Relaxed structures from a DFT study of these cases:
- TaCl5 adsorbed on a full inhibitor layer of aniline (bound by aniline → C6H6N* + ½ H2; 1.9 per nm²) on bare Ru(0001)
- the reaction TaCl5 → TaCl4* + Cl* at a full inhibitor layer of aniline (bound by aniline → C6H6N* + ½ H2; 1.9 per nm²) on bare Ru(0001)
- TaCl5 adsorbed on a full inhibitor layer of aniline (bound by aniline → C6H6N* + ½ H2; 1.9 per nm²), less one molecule per cell, on bare Ru(0001)
- the reaction TaCl5 → TaCl4* + Cl* at a full inhibitor layer of aniline (bound by aniline → C6H6N* + ½ H2; 1.9 per nm²), less one molecule per cell, on bare Ru(0001)

They can include metastable forms and reference structures, such as a clean host or a free molecule. Learned potentials proposed many of the starting structures, and made any amorphous part.

A slab (C18Cl5H18N3Ru100Ta), relaxed in r2SCAN+rVV10 with the first 50 atoms held:
145
Lattice="13.485 0 0 -6.7425 11.6784 0 0 0 25" pbc="T T F"
Ru 0 1.557 6
Ru 2.697 1.557 6
Ru 5.394 1.557 6
Ru 8.091 1.557 6
Ru 10.788 1.557 6
Ru -1.349 3.893 6
Ru 1.348 3.893 6
Ru 4.045 3.893 6
Ru 6.742 3.893 6
Ru 9.439 3.893 6
Ru -2.697 6.229 6
Ru 0 6.229 6
Ru 2.697 6.229 6
Ru 5.394 6.229 6
Ru 8.091 6.229 6
Ru -4.046 8.564 6
Ru -1.349 8.564 6
Ru 1.348 8.564 6
Ru 4.045 8.564 6
Ru 6.742 8.564 6
Ru -5.394 10.9 6
Ru -2.697 10.9 6
Ru 0 10.9 6
Ru 2.697 10.9 6
Ru 5.394 10.9 6
Ru 1.348 0.779 8.126
Ru 4.045 0.779 8.126
Ru 6.742 0.779 8.126
Ru 9.439 0.779 8.126
Ru 12.136 0.779 8.126
Ru 0 3.114 8.126
Ru 2.697 3.114 8.126
Ru 5.394 3.114 8.126
Ru 8.091 3.114 8.126
Ru 10.788 3.114 8.126
Ru -1.349 5.45 8.126
Ru 1.348 5.45 8.126
Ru 4.045 5.45 8.126
Ru 6.742 5.45 8.126
Ru 9.439 5.45 8.126
Ru -2.697 7.786 8.126
Ru 0 7.786 8.126
Ru 2.697 7.786 8.126
Ru 5.394 7.786 8.126
Ru 8.091 7.786 8.126
Ru -4.046 10.121 8.126
Ru -1.349 10.121 8.126
Ru 1.348 10.121 8.126
Ru 4.045 10.121 8.126
Ru 6.742 10.121 8.126
Ru 8.087 1.548 10.23
Ru 0.019 1.574 10.204
Ru 2.696 1.564 10.248
Ru 4.049 3.893 10.246
Ru 6.736 3.884 10.247
Ru 9.436 3.909 10.235
Ru 5.392 6.228 10.231
Ru -1.35 8.558 10.244
Ru 1.333 8.575 10.244
Ru 4.064 8.567 10.215
Ru -2.695 10.897 10.23
Ru 10.79 1.537 10.253
Ru 5.394 1.552 10.252
Ru -1.338 3.892 10.255
Ru 1.355 3.917 10.256
Ru -2.702 6.242 10.258
Ru 0.002 6.226 10.251
Ru 2.691 6.22 10.259
Ru 8.083 6.239 10.263
Ru -4.047 8.565 10.268
Ru 6.743 8.57 10.269
Ru -5.399 10.904 10.264
Ru -0.001 10.908 10.273
Ru 2.709 10.916 10.274
Ru 5.388 10.909 10.287
Ru 2.719 7.795 12.22
Ru 1.361 0.815 12.275
Ru 4.037 0.827 12.306
Ru 6.749 0.799 12.334
Ru 0.045 3.097 12.295
Ru 2.678 3.146 12.275
Ru 5.387 3.123 12.291
Ru 8.109 3.108 12.252
Ru 10.757 3.144 12.259
Ru 6.778 5.38 12.335
Ru -1.387 5.453 12.327
Ru 9.458 5.465 12.27
Ru 0.048 7.737 12.317
Ru -2.687 7.767 12.297
Ru 5.403 7.771 12.301
Ru -4.046 10.125 12.325
Ru -1.317 10.079 12.337
Ru 1.364 10.116 12.299
Ru 9.467 0.778 12.39
Ru 12.194 0.847 12.359
Ru 4.035 5.449 12.375
Ru 1.321 5.486 12.365
Ru 8.098 7.779 12.361
Ru 4.016 10.128 12.38
Ru 6.73 10.143 12.354
H -1.021 4.704 14.067
N 0.763 6.712 14.087
C 5.432 0.042 14.425
C 4.151 0.72 14.443
Cl 9.511 2.157 14.444
C 5.784 4.483 14.401
C 6.815 6.764 14.43
C 5.483 7.353 14.415
C -2.514 9.536 14.418
C -3.804 11.627 14.425
Ta 11.084 0.082 14.464
N 6.564 0.803 14.451
C 4.461 5.056 14.505
C 6.945 5.325 14.479
C 4.333 6.467 14.473
N 7.915 7.576 14.468
Cl 2.739 9.769 14.549
C -3.788 10.199 14.472
C -1.281 10.267 14.473
Cl -0.652 1.947 14.569
H 1.501 7.234 14.551
H 2.015 0.45 14.717
H 5.924 3.43 14.665
C -1.302 5.602 14.697
H -2.486 8.48 14.698
H 7.358 0.255 14.781
H 7.883 4.905 14.832
H 8.729 7.035 14.765
Cl 6.365 10.422 14.821
H 4.133 1.719 14.867
H 3.658 4.449 14.907
H 3.418 6.899 14.86
H 5.39 8.303 14.923
H -4.638 9.654 14.865
H -0.394 9.79 14.878
C -0.29 6.535 14.985
H 10.341 4.705 15.323
C -2.409 5.473 15.541
C -0.4 7.306 16.152
H 0.383 8.018 16.396
C -2.534 6.278 16.663
Cl 10.796 0.202 16.836
C -1.512 7.181 16.97
H -3.391 6.18 17.317
H -1.585 7.794 17.86

A slab (C18Cl5H18N3Ru100Ta), relaxed in r2SCAN+rVV10 with the first 50 atoms held:
145
Lattice="13.485 0 0 -6.7425 11.6784 0 0 0 25" pbc="T T F"
Ru 0 1.557 6
Ru 2.697 1.557 6
Ru 5.394 1.557 6
Ru 8.091 1.557 6
Ru 10.788 1.557 6
Ru -1.349 3.893 6
Ru 1.348 3.893 6
Ru 4.045 3.893 6
Ru 6.742 3.893 6
Ru 9.439 3.893 6
Ru -2.697 6.229 6
Ru 0 6.229 6
Ru 2.697 6.229 6
Ru 5.394 6.229 6
Ru 8.091 6.229 6
Ru -4.046 8.564 6
Ru -1.349 8.564 6
Ru 1.348 8.564 6
Ru 4.045 8.564 6
Ru 6.742 8.564 6
Ru -5.394 10.9 6
Ru -2.697 10.9 6
Ru 0 10.9 6
Ru 2.697 10.9 6
Ru 5.394 10.9 6
Ru 1.348 0.779 8.126
Ru 4.045 0.779 8.126
Ru 6.742 0.779 8.126
Ru 9.439 0.779 8.126
Ru 12.136 0.779 8.126
Ru 0 3.114 8.126
Ru 2.697 3.114 8.126
Ru 5.394 3.114 8.126
Ru 8.091 3.114 8.126
Ru 10.788 3.114 8.126
Ru -1.349 5.45 8.126
Ru 1.348 5.45 8.126
Ru 4.045 5.45 8.126
Ru 6.742 5.45 8.126
Ru 9.439 5.45 8.126
Ru -2.697 7.786 8.126
Ru 0 7.786 8.126
Ru 2.697 7.786 8.126
Ru 5.394 7.786 8.126
Ru 8.091 7.786 8.126
Ru -4.046 10.121 8.126
Ru -1.349 10.121 8.126
Ru 1.348 10.121 8.126
Ru 4.045 10.121 8.126
Ru 6.742 10.121 8.126
Ru 8.084 1.549 10.242
Ru 0.012 1.567 10.225
Ru 2.691 1.565 10.249
Ru -1.339 3.891 10.241
Ru 4.052 3.897 10.247
Ru 6.743 3.885 10.245
Ru 9.44 3.904 10.237
Ru 0.003 6.228 10.25
Ru 5.392 6.229 10.23
Ru -1.348 8.557 10.245
Ru 4.055 8.568 10.195
Ru -2.694 10.895 10.226
Ru 10.79 1.542 10.26
Ru 5.396 1.552 10.252
Ru 1.354 3.917 10.258
Ru -2.7 6.241 10.26
Ru 2.692 6.22 10.26
Ru 8.084 6.238 10.264
Ru -4.045 8.562 10.267
Ru 1.335 8.574 10.252
Ru 6.747 8.565 10.263
Ru -5.394 10.906 10.257
Ru 0.006 10.906 10.277
Ru 2.703 10.914 10.258
Ru 5.392 10.905 10.261
Ru 10.771 3.144 12.248
Ru 2.729 7.816 12.231
Ru 1.362 0.823 12.284
Ru 4.029 0.825 12.291
Ru 6.733 0.804 12.338
Ru 0.063 3.105 12.281
Ru 2.671 3.147 12.277
Ru 5.394 3.121 12.292
Ru 8.116 3.117 12.257
Ru -1.386 5.444 12.33
Ru 6.774 5.384 12.333
Ru 9.456 5.445 12.274
Ru 0.049 7.739 12.317
Ru -2.686 7.769 12.299
Ru 5.395 7.797 12.305
Ru -4.048 10.124 12.323
Ru -1.318 10.083 12.331
Ru 1.396 10.099 12.33
Ru 4.073 10.144 12.309
Ru 6.739 10.142 12.34
Ru 9.466 0.814 12.388
Ru 12.153 0.836 12.361
Ru 1.32 5.49 12.369
Ru 4.035 5.453 12.366
Ru 8.102 7.771 12.358
H -0.973 4.675 14.051
N 0.754 6.72 14.09
C 5.345 0.044 14.414
C 4.059 0.704 14.425
N 6.466 0.818 14.438
C 5.705 4.511 14.406
C 6.815 6.747 14.432
C 5.503 7.378 14.42
C -2.559 9.522 14.423
C -3.883 11.591 14.411
C 4.403 5.124 14.508
C 6.897 5.308 14.485
C 4.325 6.539 14.478
N 7.936 7.532 14.464
C -3.837 10.165 14.475
C -1.34 10.27 14.469
Ta 4.251 11.451 14.522
Cl -0.942 1.832 14.574
H 1.473 7.266 14.557
H 1.927 0.401 14.698
Cl 9.353 1.588 14.713
H 5.806 3.45 14.663
C -1.291 5.564 14.678
H -2.517 8.466 14.704
Cl 2.189 9.92 14.714
H 7.259 0.287 14.793
H 4.025 1.702 14.849
H 7.819 4.851 14.833
H 3.421 7.012 14.844
H 8.738 6.97 14.754
H -4.68 9.597 14.846
Cl 6.462 10.415 14.757
H 3.575 4.543 14.899
H 5.443 8.332 14.923
H -0.448 9.812 14.879
C -0.305 6.522 14.978
H 10.376 4.605 15.285
C -2.4 5.396 15.515
C -0.449 7.291 16.142
H 0.309 8.027 16.393
C -2.557 6.196 16.635
C -1.565 7.131 16.948
Cl 4.226 11.165 16.897
H -3.415 6.073 17.284
H -1.665 7.741 17.838

A slab (C18Cl5H18N3Ru100Ta), relaxed in r2SCAN+rVV10 with the first 50 atoms held:
145
Lattice="13.485 0 0 -6.7425 11.6784 0 0 0 25" pbc="T T F"
Ru 0 1.557 6
Ru 2.697 1.557 6
Ru 5.394 1.557 6
Ru 8.091 1.557 6
Ru 10.788 1.557 6
Ru -1.349 3.893 6
Ru 1.348 3.893 6
Ru 4.045 3.893 6
Ru 6.742 3.893 6
Ru 9.439 3.893 6
Ru -2.697 6.229 6
Ru 0 6.229 6
Ru 2.697 6.229 6
Ru 5.394 6.229 6
Ru 8.091 6.229 6
Ru -4.046 8.564 6
Ru -1.349 8.564 6
Ru 1.348 8.564 6
Ru 4.045 8.564 6
Ru 6.742 8.564 6
Ru -5.394 10.9 6
Ru -2.697 10.9 6
Ru 0 10.9 6
Ru 2.697 10.9 6
Ru 5.394 10.9 6
Ru 1.348 0.779 8.126
Ru 4.045 0.779 8.126
Ru 6.742 0.779 8.126
Ru 9.439 0.779 8.126
Ru 12.136 0.779 8.126
Ru 0 3.114 8.126
Ru 2.697 3.114 8.126
Ru 5.394 3.114 8.126
Ru 8.091 3.114 8.126
Ru 10.788 3.114 8.126
Ru -1.349 5.45 8.126
Ru 1.348 5.45 8.126
Ru 4.045 5.45 8.126
Ru 6.742 5.45 8.126
Ru 9.439 5.45 8.126
Ru -2.697 7.786 8.126
Ru 0 7.786 8.126
Ru 2.697 7.786 8.126
Ru 5.394 7.786 8.126
Ru 8.091 7.786 8.126
Ru -4.046 10.121 8.126
Ru -1.349 10.121 8.126
Ru 1.348 10.121 8.126
Ru 4.045 10.121 8.126
Ru 6.742 10.121 8.126
Ru 0.001 1.574 10.237
Ru 6.742 3.884 10.247
Ru 9.449 3.9 10.224
Ru 5.393 6.228 10.237
Ru -1.346 8.566 10.244
Ru 1.325 8.568 10.232
Ru 4.064 8.557 10.227
Ru -2.694 10.905 10.229
Ru 2.704 10.919 10.239
Ru 5.411 10.886 10.199
Ru 2.689 1.567 10.258
Ru 5.396 1.554 10.259
Ru 8.099 1.554 10.253
Ru 10.79 1.563 10.259
Ru -1.341 3.877 10.285
Ru 1.356 3.908 10.259
Ru 4.049 3.899 10.258
Ru -2.706 6.231 10.256
Ru 0.005 6.224 10.258
Ru 2.69 6.215 10.27
Ru 8.087 6.236 10.27
Ru -4.042 8.566 10.266
Ru 6.754 8.567 10.276
Ru -5.394 10.904 10.255
Ru -0.012 10.91 10.262
Ru 2.707 7.829 12.226
Ru 1.355 0.805 12.277
Ru 4.031 0.835 12.325
Ru 6.777 0.801 12.343
Ru 9.436 0.777 12.3
Ru 12.109 0.765 12.276
Ru 5.401 3.127 12.288
Ru 8.122 3.095 12.26
Ru 2.687 3.158 12.28
Ru -1.377 5.476 12.291
Ru 9.461 5.455 12.271
Ru 0.032 7.72 12.322
Ru -2.673 7.754 12.291
Ru 5.415 7.787 12.307
Ru -4.029 10.136 12.321
Ru -1.319 10.089 12.338
Ru 1.382 10.128 12.268
Ru 4.047 10.121 12.264
Ru 6.726 10.184 12.327
Ru 0.036 3.103 12.372
Ru 6.783 5.382 12.355
Ru 1.298 5.479 12.383
Ru 4.052 5.45 12.381
Ru 8.115 7.795 12.358
Ru 10.781 3.114 12.466
N 0.757 6.736 14.096
Cl 2.682 9.437 14.242
C 3.024 0.056 14.437
C 5.517 0.07 14.436
C 5.845 4.605 14.422
C 6.876 6.885 14.441
H 1.599 7.216 14.394
C 5.55 7.481 14.437
C -2.502 9.602 14.441
C 4.254 0.783 14.46
N 6.662 0.806 14.467
Ta 11.689 1.626 14.496
C 4.524 5.184 14.523
H -1.49 5.268 14.479
C 7.003 5.444 14.493
C 4.407 6.595 14.511
N 7.97 7.698 14.477
C -3.756 10.302 14.471
C -1.247 10.294 14.48
H 2.119 0.59 14.723
H 5.979 3.552 14.686
H -2.499 8.547 14.722
Cl 6.378 11.204 14.738
H 7.459 0.248 14.775
Cl 10.12 3.524 14.772
H 7.942 5.029 14.848
H 8.791 7.161 14.765
H 4.27 1.788 14.869
H 3.721 4.589 14.946
H 3.488 7.022 14.882
H 5.468 8.462 14.896
H -4.63 9.793 14.865
H -0.374 9.785 14.873
Cl 0.133 2.925 15.008
C -1.309 6.049 15.226
C -0.117 6.773 15.193
Cl 10.112 0.506 15.81
H -3.135 5.653 16.271
C -2.219 6.229 16.261
C 0.178 7.617 16.277
H 1.113 8.168 16.279
C -1.943 7.11 17.301
C -0.728 7.786 17.313
H -2.657 7.245 18.104
H -0.484 8.457 18.128

A slab (C12Cl5H12N2Ru100Ta), relaxed in r2SCAN+rVV10 with the first 50 atoms held:
132
Lattice="13.485 0 0 -6.7425 11.6784 0 0 0 22.5" pbc="T T F"
Ru 0 1.557 6
Ru 2.697 1.557 6
Ru 5.394 1.557 6
Ru 8.091 1.557 6
Ru 10.788 1.557 6
Ru -1.349 3.893 6
Ru 1.348 3.893 6
Ru 4.045 3.893 6
Ru 6.742 3.893 6
Ru 9.439 3.893 6
Ru -2.697 6.229 6
Ru 0 6.229 6
Ru 2.697 6.229 6
Ru 5.394 6.229 6
Ru 8.091 6.229 6
Ru -4.046 8.564 6
Ru -1.349 8.564 6
Ru 1.348 8.564 6
Ru 4.045 8.564 6
Ru 6.742 8.564 6
Ru -5.394 10.9 6
Ru -2.697 10.9 6
Ru 0 10.9 6
Ru 2.697 10.9 6
Ru 5.394 10.9 6
Ru 1.348 0.779 8.126
Ru 4.045 0.779 8.126
Ru 6.742 0.779 8.126
Ru 9.439 0.779 8.126
Ru 12.136 0.779 8.126
Ru 0 3.114 8.126
Ru 2.697 3.114 8.126
Ru 5.394 3.114 8.126
Ru 8.091 3.114 8.126
Ru 10.788 3.114 8.126
Ru -1.349 5.45 8.126
Ru 1.348 5.45 8.126
Ru 4.045 5.45 8.126
Ru 6.742 5.45 8.126
Ru 9.439 5.45 8.126
Ru -2.697 7.786 8.126
Ru 0 7.786 8.126
Ru 2.697 7.786 8.126
Ru 5.394 7.786 8.126
Ru 8.091 7.786 8.126
Ru -4.046 10.121 8.126
Ru -1.349 10.121 8.126
Ru 1.348 10.121 8.126
Ru 4.045 10.121 8.126
Ru 6.742 10.121 8.126
Ru 2.685 1.563 10.239
Ru 1.352 3.9 10.208
Ru 9.435 3.905 10.203
Ru 5.389 6.231 10.226
Ru -1.346 8.554 10.238
Ru 4.041 8.569 10.245
Ru -2.694 10.897 10.223
Ru 5.394 10.897 10.247
Ru 5.396 1.549 10.259
Ru -0.02 1.577 10.29
Ru 8.091 1.55 10.252
Ru 10.805 1.555 10.256
Ru -1.341 3.882 10.288
Ru 4.057 3.89 10.262
Ru 6.737 3.883 10.26
Ru -2.694 6.222 10.27
Ru 0.004 6.216 10.265
Ru 2.698 6.232 10.255
Ru 8.081 6.235 10.271
Ru -4.042 8.561 10.264
Ru 1.346 8.566 10.26
Ru 6.746 8.561 10.253
Ru -5.394 10.906 10.25
Ru -0.004 10.902 10.259
Ru 2.702 10.905 10.263
Ru 9.436 0.746 12.299
Ru 1.356 0.773 12.276
Ru 4.027 0.819 12.313
Ru 6.76 0.783 12.345
Ru 2.689 3.136 12.269
Ru 5.401 3.107 12.295
Ru 8.117 3.113 12.271
Ru 4.035 5.443 12.33
Ru 6.762 5.411 12.329
Ru 1.354 5.471 12.283
Ru 9.453 5.457 12.272
Ru -2.675 7.768 12.286
Ru 0.046 7.768 12.284
Ru 2.656 7.819 12.306
Ru 5.384 7.82 12.324
Ru -4.048 10.125 12.324
Ru -1.32 10.077 12.336
Ru 1.387 10.091 12.29
Ru 4.03 10.124 12.286
Ru 6.735 10.12 12.272
Ru 12.16 0.729 12.38
Ru 0.07 3.102 12.434
Ru 10.755 3.1 12.36
Ru -1.354 5.484 12.359
Ru 8.11 7.785 12.353
C 2.942 0.02 14.424
C 5.438 0.035 14.436
C 4.176 0.752 14.449
Cl 9.481 2.432 14.434
C 5.519 4.824 14.437
C 6.823 6.947 14.443
C 4.332 6.98 14.442
N 6.588 0.765 14.459
Ta -1.443 2.966 14.522
C 4.279 5.547 14.484
C 6.783 5.499 14.484
N 7.993 7.641 14.479
C 5.576 7.693 14.46
C -2.578 9.57 14.456
C -3.828 10.268 14.482
C -1.322 10.261 14.49
H 2.034 0.555 14.707
Cl 0.999 3.313 14.712
H 5.514 3.767 14.713
H 3.433 7.526 14.728
H -2.582 8.515 14.738
H 7.374 0.195 14.774
Cl 12.306 0.551 14.8
Cl -1.735 5.415 14.773
H 8.755 7.019 14.756
H 4.187 1.753 14.865
H 7.648 4.972 14.876
H 3.405 5.069 14.912
H 5.612 8.692 14.882
H -4.703 9.751 14.858
H -0.448 9.756 14.888
Cl -1.696 2.998 16.912

A slab (C12Cl5H12N2Ru100Ta), relaxed in r2SCAN+rVV10 with the first 50 atoms held:
132
Lattice="13.485 0 0 -6.7425 11.6784 0 0 0 22.5" pbc="T T F"
Ru 0 1.557 6
Ru 2.697 1.557 6
Ru 5.394 1.557 6
Ru 8.091 1.557 6
Ru 10.788 1.557 6
Ru -1.349 3.893 6
Ru 1.348 3.893 6
Ru 4.045 3.893 6
Ru 6.742 3.893 6
Ru 9.439 3.893 6
Ru -2.697 6.229 6
Ru 0 6.229 6
Ru 2.697 6.229 6
Ru 5.394 6.229 6
Ru 8.091 6.229 6
Ru -4.046 8.564 6
Ru -1.349 8.564 6
Ru 1.348 8.564 6
Ru 4.045 8.564 6
Ru 6.742 8.564 6
Ru -5.394 10.9 6
Ru -2.697 10.9 6
Ru 0 10.9 6
Ru 2.697 10.9 6
Ru 5.394 10.9 6
Ru 1.348 0.779 8.126
Ru 4.045 0.779 8.126
Ru 6.742 0.779 8.126
Ru 9.439 0.779 8.126
Ru 12.136 0.779 8.126
Ru 0 3.114 8.126
Ru 2.697 3.114 8.126
Ru 5.394 3.114 8.126
Ru 8.091 3.114 8.126
Ru 10.788 3.114 8.126
Ru -1.349 5.45 8.126
Ru 1.348 5.45 8.126
Ru 4.045 5.45 8.126
Ru 6.742 5.45 8.126
Ru 9.439 5.45 8.126
Ru -2.697 7.786 8.126
Ru 0 7.786 8.126
Ru 2.697 7.786 8.126
Ru 5.394 7.786 8.126
Ru 8.091 7.786 8.126
Ru -4.046 10.121 8.126
Ru -1.349 10.121 8.126
Ru 1.348 10.121 8.126
Ru 4.045 10.121 8.126
Ru 6.742 10.121 8.126
Ru -1.338 3.886 10.236
Ru 1.357 3.898 10.245
Ru 5.393 6.227 10.224
Ru -1.352 8.558 10.245
Ru 1.342 8.563 10.25
Ru 4.042 8.554 10.237
Ru -5.396 10.904 10.242
Ru -2.695 10.899 10.224
Ru 2.707 10.903 10.22
Ru -0.01 1.572 10.266
Ru 2.687 1.561 10.252
Ru 5.394 1.553 10.262
Ru 8.098 1.56 10.269
Ru 10.786 1.563 10.275
Ru 4.052 3.889 10.254
Ru 6.744 3.886 10.264
Ru 9.443 3.885 10.267
Ru -2.698 6.231 10.261
Ru 0.005 6.227 10.254
Ru 2.698 6.236 10.257
Ru 8.087 6.234 10.267
Ru -4.045 8.563 10.261
Ru 6.75 8.559 10.261
Ru -0.003 10.901 10.262
Ru 5.391 10.902 10.253
Ru 1.363 0.829 12.284
Ru 4.022 0.825 12.315
Ru 6.743 0.794 12.338
Ru 0.042 3.149 12.332
Ru 2.667 3.141 12.272
Ru 5.389 3.117 12.298
Ru 8.127 3.116 12.337
Ru 4.029 5.438 12.348
Ru 6.757 5.432 12.323
Ru -1.329 5.489 12.29
Ru 1.339 5.459 12.287
Ru 9.475 5.464 12.282
Ru -2.67 7.747 12.303
Ru 0.029 7.754 12.288
Ru 2.652 7.782 12.294
Ru 5.38 7.821 12.301
Ru -4.054 10.135 12.313
Ru -1.33 10.086 12.335
Ru 1.372 10.098 12.283
Ru 4.021 10.106 12.279
Ru 6.737 10.118 12.28
Ru 9.387 0.736 12.362
Ru 12.22 0.731 12.377
Ru 10.818 3.203 12.367
Ru 8.111 7.789 12.363
C 2.913 0.038 14.412
C 5.401 0.049 14.425
C 4.144 0.766 14.447
N 6.539 0.795 14.437
Ta 10.715 1.49 14.424
C 4.24 7.042 14.415
C 6.727 7.037 14.429
C 5.478 7.773 14.436
C -2.608 9.586 14.444
Cl -1.339 3.519 14.509
C 5.443 4.899 14.459
C 4.203 5.61 14.503
C 6.699 5.59 14.472
N 7.9 7.729 14.48
C -3.859 10.286 14.468
C -1.351 10.275 14.485
Cl 2.841 10.845 14.458
Cl 12.816 0.098 14.646
H 2.008 0.577 14.694
Cl 8.745 2.981 14.733
H 5.453 3.847 14.75
H 3.332 7.585 14.687
H -2.614 8.528 14.716
H 7.326 0.264 14.805
H 8.651 7.106 14.78
H 5.497 8.777 14.847
H -4.735 9.77 14.845
H 4.161 1.768 14.86
H 3.321 5.13 14.911
H 7.563 5.093 14.894
H -0.479 9.773 14.891
Cl 10.6 1.371 16.809

A slab (C12Cl5H12N2Ru100Ta), relaxed in r2SCAN+rVV10 with the first 50 atoms held:
132
Lattice="13.485 0 0 -6.7425 11.6784 0 0 0 22.5" pbc="T T F"
Ru 0 1.557 6
Ru 2.697 1.557 6
Ru 5.394 1.557 6
Ru 8.091 1.557 6
Ru 10.788 1.557 6
Ru -1.349 3.893 6
Ru 1.348 3.893 6
Ru 4.045 3.893 6
Ru 6.742 3.893 6
Ru 9.439 3.893 6
Ru -2.697 6.229 6
Ru 0 6.229 6
Ru 2.697 6.229 6
Ru 5.394 6.229 6
Ru 8.091 6.229 6
Ru -4.046 8.564 6
Ru -1.349 8.564 6
Ru 1.348 8.564 6
Ru 4.045 8.564 6
Ru 6.742 8.564 6
Ru -5.394 10.9 6
Ru -2.697 10.9 6
Ru 0 10.9 6
Ru 2.697 10.9 6
Ru 5.394 10.9 6
Ru 1.348 0.779 8.126
Ru 4.045 0.779 8.126
Ru 6.742 0.779 8.126
Ru 9.439 0.779 8.126
Ru 12.136 0.779 8.126
Ru 0 3.114 8.126
Ru 2.697 3.114 8.126
Ru 5.394 3.114 8.126
Ru 8.091 3.114 8.126
Ru 10.788 3.114 8.126
Ru -1.349 5.45 8.126
Ru 1.348 5.45 8.126
Ru 4.045 5.45 8.126
Ru 6.742 5.45 8.126
Ru 9.439 5.45 8.126
Ru -2.697 7.786 8.126
Ru 0 7.786 8.126
Ru 2.697 7.786 8.126
Ru 5.394 7.786 8.126
Ru 8.091 7.786 8.126
Ru -4.046 10.121 8.126
Ru -1.349 10.121 8.126
Ru 1.348 10.121 8.126
Ru 4.045 10.121 8.126
Ru 6.742 10.121 8.126
Ru 10.801 1.539 10.237
Ru 2.681 1.562 10.24
Ru -1.331 3.893 10.25
Ru 1.349 3.899 10.227
Ru 9.42 3.908 10.184
Ru 5.393 6.228 10.229
Ru -1.346 8.556 10.241
Ru 4.041 8.568 10.249
Ru -2.697 10.899 10.221
Ru 5.397 10.899 10.247
Ru -0.017 1.573 10.296
Ru 5.394 1.55 10.261
Ru 8.092 1.55 10.256
Ru 4.055 3.894 10.256
Ru 6.743 3.883 10.267
Ru -2.692 6.228 10.264
Ru 0.014 6.222 10.263
Ru 2.698 6.231 10.26
Ru 8.083 6.235 10.284
Ru -4.045 8.56 10.264
Ru 1.347 8.569 10.258
Ru 6.748 8.561 10.258
Ru -5.395 10.911 10.25
Ru -0.003 10.903 10.259
Ru 2.704 10.902 10.262
Ru 10.803 3.112 12.222
Ru 1.356 0.79 12.287
Ru 4.022 0.824 12.313
Ru 6.75 0.782 12.347
Ru 9.424 0.765 12.317
Ru 2.699 3.135 12.263
Ru 5.394 3.111 12.297
Ru 8.137 3.089 12.29
Ru 4.033 5.44 12.336
Ru 6.769 5.407 12.337
Ru 9.494 5.44 12.302
Ru -1.349 5.501 12.331
Ru 1.35 5.466 12.291
Ru -2.664 7.782 12.289
Ru 0.044 7.768 12.287
Ru 2.655 7.821 12.31
Ru 5.387 7.82 12.316
Ru -4.055 10.13 12.324
Ru -1.324 10.085 12.327
Ru 1.389 10.093 12.289
Ru 4.032 10.125 12.288
Ru 6.737 10.122 12.275
Ru 12.16 0.743 12.416
Ru 8.103 7.791 12.359
Ru 0.045 3.116 12.45
C 2.905 0.025 14.422
C 5.399 0.019 14.432
C 4.145 0.746 14.447
C 5.518 4.814 14.441
C 4.3 6.953 14.438
C 6.792 6.955 14.442
C -2.63 9.564 14.446
N 6.553 0.741 14.454
Cl 9.266 2.146 14.47
Ta 11.762 2.771 14.503
Cl -2.558 5.241 14.512
C 4.269 5.521 14.491
C 6.773 5.506 14.486
C 5.536 7.684 14.451
N 7.953 7.666 14.482
C -1.367 10.246 14.48
C -3.873 10.273 14.482
H 1.999 0.566 14.704
H 5.528 3.757 14.716
H 3.394 7.489 14.721
H -2.641 8.509 14.729
H 7.336 0.17 14.773
Cl 12.252 0.436 14.843
Cl 0.601 3.416 14.814
H 8.716 7.052 14.767
H 4.166 1.747 14.864
H 3.398 5.03 14.911
H 7.647 4.991 14.875
H 5.556 8.682 14.877
H -0.499 9.735 14.882
H -4.753 9.759 14.852
Cl 11.395 3.026 16.858
